Relaxed surfaces of CuAlMg3Te5 (P1)

Miller indices refer to the conventional cell with roughly a = 7.7 Å, b = 7.7 Å, c = 6.3 Å, alpha = 65.9°, beta = 65.9°, gamma = 80.4°. A slab's termination, or an adsorbate's site, needn't be the most stable one. Unless it was free, the lattice is the bulk crystal's, which may come from another functional.

A (2-12) slab (5 Al, 5 Cu, 15 Mg and 25 Te atoms), relaxed in r2SCAN+rVV10 with the first 10 atoms held:
50
Lattice="7.6956 0 0 -2.6468 18.059 0 0 0 23.3899" pbc="T T F"
Te -1.466 17.094 11.584
Mg 3.786 0.012 11.653
Te 3.741 2.801 11.715
Mg 6.418 3.605 11.738
Mg 1.336 7.267 11.734
Te 1.381 10.007 11.731
Cu 3.825 10.837 11.665
Te 3.905 13.435 11.743
Te 6.344 6.416 11.806
Al -1.379 14.475 11.758
Te -1.648 17.334 6.89
Te 6.454 6.477 7.008
Te 1.301 9.855 7.152
Te 3.572 13.451 7.164
Te 3.668 2.873 7.287
Mg 6.194 3.918 7.763
Mg -1.833 14.865 7.842
Mg 3.321 0.192 7.874
Cu 0.872 7.466 7.925
Al 3.395 11.021 7.982
Mg 5.143 7.15 9.28
Cu -2.446 17.908 9.267
Te 2.497 6.26 9.445
Mg 0.032 10.755 9.445
Te 0.111 2.534 9.532
Al 2.511 3.636 9.494
Te 2.655 17.257 9.482
Te 5.065 9.937 9.58
Te -0.126 13.588 9.595
Mg 2.52 14.523 9.552
Te 5.054 9.907 13.772
Te 0.184 2.795 13.927
Te -0.104 13.666 13.891
Mg 0.101 0.038 14.022
Cu 2.724 3.521 14.008
Te 2.659 6.175 13.973
Al 5.048 7.297 13.967
Mg -0.005 10.861 13.992
Te 2.45 17.281 13.999
Mg 2.608 14.433 14.083
Mg 5.95 3.838 15.492
Cu -1.733 14.804 15.47
Al 3.385 0.346 15.589
Mg 0.97 7.583 15.632
Mg 3.512 11.191 15.686
Te 6.173 6.504 16.191
Te 3.602 2.759 16.341
Te -1.338 17.162 16.334
Te 1.11 10.139 16.428
Te 3.865 13.768 16.389

A (001) slab (3 Al, 3 Cu, 9 Mg and 15 Te atoms), relaxed in r2SCAN+rVV10 with the first 12 atoms held:
30
Lattice="7.6398 0 0 1.3222 7.584 0 0 0 29.4033" pbc="T T F"
Te 3.933 7.232 11.632
Cu 2.579 2.101 12.466
Te 5.02 2.916 12.839
Mg 5.121 5.612 13.575
Te 7.741 6.597 13.857
Al 6.389 1.553 14.618
Te 1.256 2.333 14.698
Mg 1.362 4.924 15.744
Te 3.955 5.758 16.05
Mg 2.582 0.848 16.642
Te 5.188 1.801 16.937
Cu 5.155 4.254 17.772
Te 2.683 0.652 7.255
Cu 0.483 0.322 8.207
Te 5.26 4.38 8.327
Mg 2.929 2.993 8.681
Al 4.982 6.812 9.234
Te 6.141 0.196 9.598
Mg 6.361 2.881 10.405
Te 1.341 3.613 10.761
Mg 1.348 6.287 11.384
Te 7.605 5.068 18.132
Mg 6.319 0.143 18.963
Te 1.281 1.234 19.081
Al 1.26 3.755 20.045
Te 3.811 4.5 20.002
Mg 4.195 7.164 20.574
Te 5.273 0.28 21.505
Mg 5.604 2.97 21.461
Te 7.958 3.886 22.368

A (322) slab (5 Al, 5 Cu, 15 Mg and 25 Te atoms), relaxed in r2SCAN+rVV10 with the first 10 atoms held:
50
Lattice="7.6437 0 0 -2.4157 18.1038 0 0 0 23.4508" pbc="T T F"
Te 2.707 6.44 11.628
Te 2.588 17.107 11.603
Mg 2.654 3.658 11.71
Cu 5.198 7.2 11.682
Te 5.174 9.78 11.74
Mg 0.062 10.828 11.713
Mg 5.226 17.992 11.733
Te 0.002 2.706 11.848
Te 0.168 13.62 11.816
Al 2.644 14.487 11.766
Te 5.146 10.16 6.978
Te -0.123 2.611 7.114
Te -0.007 13.478 7.055
Te 2.665 17.321 7.051
Te 2.415 6.44 7.255
Mg 4.875 7.642 7.783
Mg 2.266 14.69 7.76
Al 7.263 0.172 7.907
Mg 2.264 3.778 7.851
Cu -0.348 11.102 7.893
Cu 1.61 17.966 9.332
Te 1.315 9.91 9.415
Mg 4.012 10.733 9.377
Mg -1.056 14.403 9.36
Te -0.986 17.251 9.415
Te 3.879 2.466 9.548
Mg 6.374 3.599 9.5
Al 1.343 7.287 9.507
Te 6.512 6.364 9.589
Te 3.917 13.562 9.658
Te 6.412 6.237 13.745
Te 4.052 13.693 13.85
Mg 3.959 10.915 13.927
Mg 3.828 0.01 14.049
Te 3.907 2.811 14.046
Cu -1.01 14.393 14.013
Te -1.118 17.005 13.962
Al 6.413 3.623 14.056
Mg 1.42 6.987 14.1
Te 1.329 9.907 14.06
Cu 2.267 4.071 15.529
Al -0.312 11.195 15.568
Mg 2.21 14.779 15.577
Mg 7.316 0.279 15.674
Mg 4.853 7.374 15.669
Te 0.056 2.95 16.176
Te 5.171 10.08 16.339
Te -0.148 13.588 16.34
Te 2.518 6.375 16.501
Te 2.521 17.309 16.454

A (101) slab (3 Al, 3 Cu, 9 Mg and 15 Te atoms), relaxed in r2SCAN+rVV10 with the first 13 atoms held:
30
Lattice="7.6398 0 0 -1.2541 7.5927 0 0 0 29.3827" pbc="T T F"
Te 3.866 4.425 11.442
Cu 5.066 2.147 11.623
Te -0.133 2.469 12.46
Al 1.237 0.251 12.78
Te 3.743 0.753 13.382
Mg 3.815 5.924 13.735
Te 6.421 6.4 14.612
Mg -0.032 3.883 14.87
Te 2.588 4.391 15.76
Mg 3.849 1.875 15.941
Te 6.442 2.257 16.742
Cu -1.251 7.572 16.923
Te 2.444 0.301 17.76
Te 4.964 4.66 7
Te 1.175 3.115 7.988
Al 6.257 2.849 8.08
Mg 2.436 0.954 9.024
Te 5.142 0.875 9.313
Mg 5.018 5.894 9.432
Te -0.045 6.556 10.438
Mg 1.276 4.076 10.659
Al 2.557 5.686 18.088
Te 5.078 6.142 18.663
Mg 6.282 3.653 19.15
Te 1.398 4.032 19.737
Mg 2.751 1.512 20.385
Mg 6.739 0.223 20.887
Cu 0.79 5.916 21.147
Te 5.175 2.38 21.278
Te 1.342 0.257 22.387

A (10-1) slab (3 Al, 3 Cu, 9 Mg and 15 Te atoms), relaxed in r2SCAN+rVV10 with the first 12 atoms held:
30
Lattice="7.6398 0 0 -3.7413 11.0887 0 0 0 24.8864" pbc="T T F"
Mg -1.214 3.991 10.469
Te 6.319 1.215 10.789
Al 3.813 0.492 11.092
Te 0.101 8.986 11.639
Mg -2.519 7.987 11.863
Te 5.02 5.267 12.507
Cu 2.579 4.373 12.569
Te 2.611 1.82 13.01
Mg 0.005 0.841 13.208
Te 3.955 9.299 13.967
Mg 1.362 8.42 14.097
Te 1.256 5.645 14.418
Te -0.032 7.95 7.014
Te 5.241 4.44 7.946
Al -2.048 6.983 8.064
Te 2.68 0.755 8.774
Mg 2.862 3.465 8.932
Mg 1.215 7.634 9.408
Te 3.904 8.477 9.368
Cu -3.271 10.971 9.571
Te 1.308 5.048 10.433
Al -1.251 4.843 14.585
Te 6.251 2.291 15.241
Cu -1.841 8.535 15.542
Mg 3.497 1.086 15.624
Mg 3.33 4.731 16.121
Te 0.263 9.612 16.319
Te -2.004 6.119 16.72
Mg 0.137 3.902 16.932
Te 2.453 2.748 17.703
